Relaxed point defects in YHfB4 (P6/mmm)

Each is one defect in a periodic cell, named by the atoms that it adds and removes. Nearby atoms may have rearranged, and its site needn't be the most stable one. Unless it was free, the lattice is the bulk crystal's, which may come from another functional.

One interstitial H atom (B32HHf8Y8), relaxed in r2SCAN with the lattice free:
49
Lattice="0 -11.1012 0.0005 -6.4159 -16.6518 0.0007 0 -5.5503 -7.3798" pbc="T T T"
Y -4.81 -24.952 -7.366
Y -6.411 -22.199 -7.371
Y -3.208 -22.199 -7.371
Y -4.81 -19.427 -7.37
Y -1.594 -19.438 -7.375
Y -3.179 -16.673 -7.364
Y -1.609 -13.888 -7.375
Y -0.025 -11.122 -7.365
B -6.414 -31.456 -5.395
B -4.81 -26.833 -5.367
B -6.41 -25.908 -5.398
B -6.411 -24.053 -5.393
B -4.81 -23.124 -5.389
B -4.81 -21.278 -5.386
B -3.206 -20.355 -5.395
B -3.202 -18.51 -5.392
B -4.81 -17.579 -5.395
B -1.597 -17.582 -5.389
B -1.598 -15.733 -5.393
B -3.209 -14.807 -5.398
B -3.208 -12.951 -5.393
B -0.002 -12.96 -5.392
B -1.607 -12.031 -5.389
B -1.606 -10.183 -5.393
Hf -4.81 -24.983 -3.689
Hf -4.81 -19.423 -3.676
Hf -3.203 -16.658 -3.688
Hf -1.606 -13.881 -3.69
Hf -3.201 -11.107 -3.673
Hf 0 -11.107 -3.688
Hf -1.598 -8.33 -3.69
Hf -0.002 -5.556 -3.673
B -6.412 -25.908 -1.975
B -6.415 -24.066 -1.975
B -4.81 -23.175 -2.006
B -4.81 -21.28 -1.985
B -3.17 -20.334 -2.008
B -3.2 -18.501 -1.975
B -4.81 -17.573 -1.973
B -4.81 -15.73 -1.974
B -1.609 -15.73 -1.973
B -3.208 -14.807 -1.976
B -3.204 -12.965 -1.976
B -1.597 -12.032 -1.972
B -1.594 -10.179 -1.974
B -1.606 -6.481 -1.972
B -0.033 -3.682 -2.008
B -0.003 -1.849 -1.975
H -4.81 -21.286 -0.696
